Relaxed structures: I-42d SiO2(110) on Immm CsS(101)

6 cells of SiO2(110) on 4 of CsS(101), with [1-11] along [10-1]; the film is strained by +3.4% and −3.9% in the plane and +0.4% along its normal. The learned potential PET-MAD placed the film on the substrate, for up to three pairs of terminations. DFT then relaxed up to 6 Å on each side of the interface, with the rest of the substrate held and the rest of the film rigid, and the same atoms of each slab alone.

The interface (40 Cs, 132 O, 40 S and 66 Si atoms), relaxed in r2SCAN+rVV10:
278
Lattice="-8.349 5.9651 0 -8.5236 -11.9301 0 0 0 53.76" pbc="T T F"
Cs -15.198 -7.16 7.086
Cs -8.893 -7.16 7.086
Cs -10.936 -1.195 7.086
Cs -4.631 -1.195 7.086
S -7.056 -9.78 8.204
S -12.124 -8.063 8.19
S -5.819 -8.063 8.19
S -9.1 -3.815 8.204
S -2.795 -3.815 8.204
S -7.862 -2.098 8.19
S -1.557 -2.098 8.19
S -4.838 2.15 8.204
Cs -10.22 -10.714 9.357
Cs -12.264 -4.749 9.357
Cs -5.958 -4.749 9.357
Cs -8.002 1.216 9.357
Cs -13.129 -8.635 11.453
Cs -6.824 -8.635 11.453
Cs -8.867 -2.67 11.453
Cs -2.562 -2.67 11.453
S -10.002 -9.58 12.636
S -13.27 -5.328 12.636
S -6.964 -5.328 12.636
S -12.046 -3.615 12.636
S -5.74 -3.615 12.636
S -9.008 0.637 12.636
S -2.702 0.637 12.636
S -7.784 2.35 12.636
Cs -10.139 -6.271 13.811
Cs -12.183 -0.306 13.811
Cs -5.877 -0.306 13.811
Cs -7.921 5.659 13.811
Cs -13.088 -4.164 15.904
Cs -6.782 -4.164 15.904
Cs -8.826 1.801 15.904
Cs -2.521 1.801 15.904
S -7.914 -11.072 17.08
S -11.181 -6.82 17.08
S -4.876 -6.82 17.08
S -9.957 -5.107 17.08
S -3.652 -5.107 17.08
S -6.92 -0.855 17.08
S -0.614 -0.855 17.08
S -5.696 0.858 17.08
Cs -8.051 -7.763 18.255
Cs -10.094 -1.798 18.255
Cs -3.789 -1.798 18.255
Cs -5.832 4.167 18.255
Cs -11 -5.656 20.348
Cs -4.694 -5.656 20.348
Cs -6.738 0.309 20.348
Cs -0.432 0.309 20.348
S -9.093 -8.312 21.523
S -14.174 -6.599 21.523
S -7.869 -6.599 21.523
S -11.137 -2.347 21.523
S -4.831 -2.347 21.523
S -9.913 -0.634 21.523
S -3.607 -0.634 21.523
S -6.875 3.618 21.523
Cs -8.014 -3.368 22.243
Cs -12.198 -9.28 22.306
Cs -10.052 2.625 22.402
Cs -14.257 -3.099 22.849
Cs -15.007 -7.2 24.826
Cs -5.081 -1.049 24.953
S -8.049 -4.076 25.432
S -1.868 -2.373 25.63
Cs -10.086 -1.155 25.642
S -4.093 2.332 25.555
Cs -9.027 -7.302 25.889
Cs -9.468 -11.05 25.99
S -14.904 -3.672 26.179
S -13.397 -2.245 26.437
S -9.479 -4.165 26.928
S -10.159 1.989 26.953
Cs -5.179 -4.362 27.302
O -6.522 -1.346 27.33
S -3.775 1.405 27.402
Cs -6.888 2.06 27.548
O -7.503 5.135 27.454
Cs -12.652 -5.54 27.711
O -10.888 -7.812 28.016
O -11.758 -0.604 28.069
Si -12.789 -1.701 28.467
Si -11.787 -8.867 28.722
Si -6.888 -1.54 28.833
Si -8.609 -4.233 28.872
Si -8.096 5.202 28.902
Si -10.168 2.742 28.961
O -7.796 -5.614 29.15
O -7.695 -2.951 29.174
O -9.197 3.996 29.192
O -9.077 -11.296 29.255
O -13.236 -8.241 29.279
O -5.771 -7.224 29.317
O -12.205 -2.983 29.338
O -3.367 -2.886 29.306
O -7.82 -0.296 29.376
O -9.961 -4.298 29.755
O -11.17 -9.756 29.947
O -5.611 -1.615 29.87
O -9.689 1.482 29.863
O -15.443 -6.914 30.03
Si -6.726 -6.279 30.192
Si -9.738 -10.355 30.4
Si -11.053 -3.307 30.422
Si -13.975 -7.403 30.461
Si -4.215 -2.111 30.461
Si -8.403 0.712 30.476
O -8.77 -9.117 30.76
O -13.065 -6.109 30.832
O -5.917 -5.01 30.791
O -7.31 1.862 30.835
O -10.315 -1.967 30.923
O -3.298 -0.881 30.942
O -7.372 -7.08 31.439
O -11.655 -4.093 31.693
O -4.424 -3.1 31.728
O -8.753 -0.079 31.834
O -1.443 0.751 31.775
O -5.605 3.638 31.796
Si -8.093 -8.41 32.039
Si -12.346 -5.481 32.145
Si -5.235 -4.435 32.136
Si -9.489 -1.466 32.216
Si -2.399 -0.467 32.215
Si -6.583 2.415 32.176
O -7.071 -9.483 32.688
O -11.304 -6.566 32.715
O -4.253 -5.592 32.689
O -8.452 -2.606 32.694
O -1.464 -1.688 32.709
O -5.651 1.224 32.724
O -9.154 -7.972 33.191
O -13.406 -5.113 33.301
O -6.333 -4.056 33.263
O -7.651 2.902 33.284
O -10.515 -1.133 33.404
O -3.398 -0.039 33.4
Si -10.222 -6.954 33.857
Si -14.397 -3.971 33.857
Si -7.381 -2.977 33.857
Si -11.555 0.006 33.857
Si -4.54 1 33.857
Si -8.714 3.982 33.857
O -9.521 -5.576 34.314
O -13.695 -2.593 34.314
O -6.679 -1.599 34.314
O -10.854 1.384 34.314
O -3.838 2.378 34.314
O -8.013 5.36 34.314
O -10.938 -7.566 35.167
O -15.112 -4.583 35.167
O -8.096 -3.589 35.167
O -12.271 -0.606 35.167
O -5.255 0.388 35.167
O -9.43 3.37 35.167
Si -11.642 -8.943 35.622
Si -15.816 -5.96 35.622
Si -8.801 -4.966 35.622
Si -12.975 -1.983 35.622
Si -5.96 -0.989 35.622
Si -10.134 1.993 35.622
O -10.603 -10.057 36.157
O -14.778 -7.075 36.157
O -7.762 -6.081 36.157
O -11.936 -3.098 36.157
O -4.921 -2.104 36.157
O -9.095 0.878 36.157
O -8.515 -11.546 36.79
O -12.689 -8.564 36.79
O -5.673 -7.57 36.79
O -9.848 -4.587 36.79
O -2.832 -3.593 36.79
O -7.007 -0.61 36.79
Si -9.555 -10.433 37.324
Si -13.73 -7.451 37.324
Si -6.714 -6.457 37.324
Si -10.889 -3.474 37.324
Si -3.873 -2.48 37.324
Si -8.047 0.503 37.324
O -8.854 -9.055 37.781
O -13.028 -6.073 37.781
O -6.013 -5.079 37.781
O -10.187 -2.096 37.781
O -3.172 -1.102 37.781
O -7.346 1.881 37.781
O -7.43 -7.069 38.634
O -11.604 -4.086 38.634
O -4.588 -3.092 38.634
O -8.763 -0.109 38.634
O -1.747 0.885 38.634
O -5.922 3.867 38.634
Si -8.134 -8.445 39.089
Si -12.309 -5.463 39.089
Si -5.293 -4.469 39.089
Si -9.468 -1.486 39.089
Si -2.452 -0.492 39.089
Si -6.626 2.491 39.089
O -7.095 -9.56 39.623
O -11.27 -6.578 39.623
O -4.254 -5.584 39.623
O -8.428 -2.601 39.623
O -1.413 -1.607 39.623
O -5.587 1.375 39.623
O -9.181 -8.067 40.257
O -13.356 -5.084 40.257
O -6.34 -4.09 40.257
O -10.514 -1.107 40.257
O -3.499 -0.113 40.257
O -7.673 2.869 40.257
Si -10.222 -6.954 40.791
Si -14.397 -3.971 40.791
Si -7.381 -2.977 40.791
Si -11.555 0.006 40.791
Si -4.54 1 40.791
Si -8.714 3.982 40.791
O -9.521 -5.576 41.248
O -13.695 -2.593 41.248
O -6.679 -1.599 41.248
O -10.854 1.384 41.248
O -3.838 2.378 41.248
O -8.013 5.36 41.248
O -10.956 -7.546 42.106
O -15.13 -4.564 42.106
O -8.114 -3.57 42.106
O -12.289 -0.587 42.106
O -5.273 0.407 42.106
O -9.448 3.39 42.106
Si -11.712 -8.893 42.567
Si -15.886 -5.91 42.567
Si -8.871 -4.916 42.567
Si -13.045 -1.934 42.567
Si -6.029 -0.939 42.567
Si -10.204 2.043 42.567
O -10.722 -9.957 43.25
O -14.896 -6.975 43.25
O -7.881 -5.981 43.25
O -12.055 -2.998 43.25
O -5.04 -2.004 43.25
O -9.214 0.979 43.25
O -8.664 -11.495 43.648
O -12.838 -8.512 43.648
O -5.823 -7.518 43.648
O -9.997 -4.536 43.648
O -2.982 -3.542 43.648
O -7.156 -0.559 43.648
Si -9.61 -10.377 44.324
Si -13.785 -7.395 44.324
Si -6.769 -6.401 44.324
Si -10.944 -3.418 44.324
Si -3.928 -2.424 44.324
Si -8.102 0.559 44.324
O -8.8 -9.049 44.757
O -12.975 -6.067 44.757
O -5.959 -5.073 44.757
O -10.134 -2.09 44.757
O -3.118 -1.096 44.757
O -7.292 1.887 44.757
O -7.38 -7.12 45.641
O -11.555 -4.138 45.641
O -4.539 -3.143 45.641
O -8.714 -0.161 45.641
O -1.698 0.833 45.641
O -5.873 3.816 45.641
Si -7.627 -8.699 45.807
Si -11.801 -5.717 45.807
Si -4.786 -4.722 45.807
Si -8.96 -1.74 45.807
Si -1.944 -0.746 45.807
Si -6.119 2.237 45.807
O -11.051 -6.727 46.641
O -15.226 -3.744 46.641
O -8.21 -2.75 46.641
O -12.384 0.232 46.641
O -5.369 1.227 46.641
O -9.543 4.209 46.641

The strained slab of I-42d SiO2(110) alone (132 O and 66 Si atoms), relaxed in r2SCAN+rVV10:
198
Lattice="-8.349 5.9651 0 -8.5236 -11.9301 0 0 0 33.6" pbc="T T F"
O -6.125 -1.678 7.163
O -7.525 5.304 7.151
O -11.835 -0.407 8.213
Si -6.682 -1.598 8.569
Si -8.076 5.298 8.563
Si -12.852 -1.326 8.843
O -7.817 -2.874 8.919
O -9.188 3.997 8.881
O -10.642 -6.988 9.014
O -9.146 -11.326 9.128
O -6.07 -7.047 9.072
Si -8.704 -4.106 9.097
O -10.271 -3.996 9.124
O -7.555 -0.297 9.098
Si -11.577 -8.166 9.213
O -3.308 -3.052 9.235
Si -10.088 2.789 9.156
O -13.178 -8.098 9.257
O -8.155 -5.534 9.428
O -9.532 1.372 9.532
O -11.13 -9.659 9.581
O -12.537 -2.725 9.58
O -15.553 -6.883 9.834
O -5.661 -1.839 9.865
Si -9.771 -10.343 10.19
Si -6.892 -6.226 10.191
Si -8.195 0.649 10.182
Si -14.102 -7.271 10.32
Si -11.177 -3.253 10.267
Si -4.215 -2.235 10.348
O -8.802 -9.127 10.649
O -5.99 -5.011 10.734
O -7.283 1.881 10.686
O -13.218 -5.99 10.779
O -10.288 -2.022 10.788
O -3.288 -0.992 10.785
O -7.348 -7.136 11.423
O -11.468 -4.219 11.502
O -8.657 -0.144 11.524
O -1.633 0.842 11.585
O -4.328 -3.203 11.651
O -5.699 3.742 11.661
Si -8.123 -8.473 11.943
Si -12.33 -5.496 12.015
Si -9.437 -1.452 12.035
Si -6.587 2.455 12.026
Si -5.231 -4.467 12.052
Si -2.437 -0.466 12.051
O -8.434 -2.62 12.544
O -7.091 -9.55 12.562
O -11.313 -6.618 12.575
O -4.283 -5.667 12.567
O -1.437 -1.635 12.56
O -5.629 1.284 12.588
O -9.16 -8.009 13.1
O -7.68 2.878 13.146
O -13.296 -5.031 13.22
O -6.313 -4.063 13.178
O -10.45 -1.06 13.222
O -3.444 -0.082 13.248
Si -10.219 -6.955 13.725
Si -14.393 -3.973 13.725
Si -7.378 -2.978 13.725
Si -11.552 0.004 13.725
Si -4.536 0.998 13.725
Si -8.711 3.981 13.725
O -9.517 -5.577 14.181
O -13.692 -2.595 14.181
O -6.676 -1.6 14.181
O -10.851 1.382 14.181
O -3.835 2.376 14.181
O -8.01 5.359 14.181
O -10.934 -7.567 15.034
O -15.109 -4.585 15.034
O -8.093 -3.59 15.034
O -12.268 -0.608 15.034
O -5.252 0.386 15.034
O -9.426 3.369 15.034
Si -11.639 -8.944 15.49
Si -15.813 -5.962 15.49
Si -8.798 -4.967 15.49
Si -12.972 -1.985 15.49
Si -5.956 -0.991 15.49
Si -10.131 1.992 15.49
O -10.6 -10.059 16.024
O -14.774 -7.077 16.024
O -7.759 -6.082 16.024
O -11.933 -3.1 16.024
O -4.918 -2.106 16.024
O -9.092 0.877 16.024
O -8.511 -11.548 16.657
O -12.686 -8.565 16.657
O -5.67 -7.571 16.657
O -9.845 -4.589 16.657
O -2.829 -3.594 16.657
O -7.003 -0.612 16.657
Si -9.552 -10.435 17.191
Si -13.727 -7.452 17.191
Si -6.711 -6.458 17.191
Si -10.885 -3.475 17.191
Si -3.87 -2.481 17.191
Si -8.044 0.501 17.191
O -8.851 -9.057 17.648
O -13.025 -6.074 17.648
O -6.01 -5.08 17.648
O -10.184 -2.098 17.648
O -3.168 -1.103 17.648
O -7.343 1.879 17.648
O -7.427 -7.07 18.502
O -11.601 -4.088 18.502
O -4.585 -3.093 18.502
O -8.76 -0.111 18.502
O -1.744 0.883 18.502
O -5.919 3.866 18.502
Si -8.131 -8.447 18.956
Si -12.306 -5.464 18.956
Si -5.29 -4.47 18.956
Si -9.464 -1.488 18.956
Si -2.449 -0.494 18.956
Si -6.623 2.489 18.956
O -7.092 -9.562 19.491
O -11.267 -6.579 19.491
O -4.251 -5.585 19.491
O -8.425 -2.603 19.491
O -1.41 -1.608 19.491
O -5.584 1.374 19.491
O -9.178 -8.068 20.125
O -13.352 -5.086 20.125
O -6.337 -4.092 20.125
O -10.511 -1.109 20.125
O -3.496 -0.115 20.125
O -7.67 2.868 20.125
Si -10.219 -6.955 20.658
Si -14.393 -3.973 20.658
Si -7.378 -2.978 20.658
Si -11.552 0.004 20.658
Si -4.536 0.998 20.658
Si -8.711 3.981 20.658
O -9.517 -5.577 21.115
O -13.692 -2.595 21.115
O -6.676 -1.6 21.115
O -10.851 1.382 21.115
O -3.835 2.376 21.115
O -8.01 5.359 21.115
O -10.952 -7.548 21.974
O -15.127 -4.565 21.974
O -8.111 -3.571 21.974
O -12.286 -0.589 21.974
O -5.27 0.406 21.974
O -9.444 3.388 21.974
Si -11.709 -8.894 22.434
Si -15.883 -5.912 22.434
Si -8.867 -4.918 22.434
Si -13.042 -1.935 22.434
Si -6.026 -0.941 22.434
Si -10.201 2.042 22.434
O -10.719 -9.959 23.117
O -14.893 -6.976 23.117
O -7.878 -5.982 23.117
O -12.052 -3 23.117
O -5.036 -2.006 23.117
O -9.211 0.977 23.117
O -8.661 -11.496 23.515
O -12.835 -8.514 23.515
O -5.82 -7.52 23.515
O -9.994 -4.537 23.515
O -2.978 -3.543 23.515
O -7.153 -0.561 23.515
Si -9.607 -10.379 24.191
Si -13.781 -7.396 24.191
Si -6.766 -6.402 24.191
Si -10.94 -3.42 24.191
Si -3.925 -2.425 24.191
Si -8.099 0.557 24.191
O -8.797 -9.051 24.624
O -12.972 -6.068 24.624
O -5.956 -5.074 24.624
O -10.13 -2.092 24.624
O -3.115 -1.097 24.624
O -7.289 1.885 24.624
O -7.377 -7.122 25.508
O -11.552 -4.139 25.508
O -4.536 -3.145 25.508
O -8.711 -0.162 25.508
O -1.695 0.832 25.508
O -5.869 3.814 25.508
Si -7.624 -8.7 25.674
Si -11.798 -5.718 25.674
Si -4.782 -4.724 25.674
Si -8.957 -1.741 25.674
Si -1.941 -0.747 25.674
Si -6.116 2.235 25.674
O -11.048 -6.728 26.508
O -15.222 -3.746 26.508
O -8.207 -2.752 26.508
O -12.381 0.231 26.508
O -5.365 1.225 26.508
O -9.54 4.208 26.508
